Tetragonal Ag4CuAuV2Te8 from first principles

Ag4CuAuV2Te8 was derived from Ag2CuVTe4 (Cmm2; itself a constructed crystal) by replacing 50% of the Cu by Au in an ordered pattern.

VASP relaxed the cell in r2SCAN, with PBE PAW potentials (V_sv, Cu, Ag, Te, Au), a 500 eV cutoff, Gaussian smearing of 0.02 eV. That geometry also served for the hybrid HSE06 (VASP). A copy was also relaxed with PBEsol (VASP) and the machine-learned potential PET-OMat-S.

Computing times, on virtual CPUs of a shared Intel Xeon server
Method | k-points | One run
r2SCAN (VASP) | 4×4×4 | not given
PBEsol (VASP) | 4×4×4 | not given
rSCAN (GPAW) | 4×4×4 | 37 min on 8 CPUs
HSE06 (VASP) | 2×2×2 | not given
DSH (VASP) | 2×2×2 | not given
PET-OMat-S | n/a | under 1 s on 1 CPU
PBEsol+DMFT (w2dynamics) | 6×6×6 | not given
One run is the wall time to compute the 16-atom cell from scratch, at fixed geometry with those k-points, plus any analysis of its bands, orbitals and charges, which differs between methods. One run of DSH (VASP) leaves out the run for its permittivity. DMFT's k-points and times are for primitive cells, which can have fewer atoms, and one run covers its bands and all the iterations of its loop.

Spin-orbit coupling is left out of the properties listed below, though the crystal holds Te. Optical values are for the mean permittivity over polarisations, from direct transitions, broadened by 0.1 eV or more, and lack excitons, local fields and phonons. They have a k-mesh of their own (6×6×6), which can leave them a few per cent off. For HSE06 they come from the transitions of r2SCAN, all moved by the difference between the direct gaps, which can jump by a few tenths of an eV where that gap changes its k-point or its bands. The onset of absorption is not the band gap. In tests on known crystals, it was typically 23% too low in PBEsol and 8% too low in r2SCAN, but 9% too high with the hybrid HSE06. In tests on known crystals, the index and extinction at 193 nm were typically 0.1 off, and at times 0.6. A method whose gap is too narrow can find absorption in a crystal that is really transparent at that wavelength.

Band gap (eV): r2SCAN gives 0.63, HSE06 gives 1.20, PBEsol gives 0.47
Formation energy (eV/atom): r2SCAN gives −0.229, PBEsol gives −0.126, PET-OMat-S gives −0.193
Volume per atom (Å³): r2SCAN gives 31.06, PBEsol gives 29.31, PET-OMat-S gives 32.32
Onset of strong absorption (10 per μm), in eV: r2SCAN gives 1.33, HSE06 gives 2.02, PBEsol gives 1.17
Reflectance at 589 nm (%): r2SCAN gives 32.9, HSE06 gives 40.4, PBEsol gives 36.4
Refractive index at 589 nm: r2SCAN gives 2.66, HSE06 gives 4.29, PBEsol gives 2.67
Extinction coefficient at 193 nm: r2SCAN gives 1.64, HSE06 gives 1.31, PBEsol gives 2.05
Bulk modulus (GPa): PET-OMat-S gives 21
Harmonic-mean hole mass (m_e): PBEsol gives 0.39

In r2SCAN the gap is direct in this ordered cell; the conduction edge is mainly V d. Dynamical mean-field theory (PBEsol+DMFT in w2dynamics; U = 4.9 eV and J = 0.64 eV on V d; a static U of 2 eV on Te p) describes the paramagnet at 600 K. Such results depend on U and J, and a gap is typically 0.6 eV off. The paramagnet is an insulator, whose states are 7% V d just below the gap and 67% just above. It has a gap of about 0.2 eV and no large unscreened d moment.

At 0 K, PET-OMat-S finds no imaginary vibration at the zone centre.

Tetragonal, I-4m2 (No. 119), with a = 9.046 Å, c = 12.145 Å
V 4e (0, 0, 0.2506)
Au 2a (0, 0, 0)
Cu 2b (0, 0, 1/2)
Ag 8h (0.246, 0.254, 1/4)
Te 8i (0.239, 0, 0.1296), 8i (0, 0.230, 0.3795)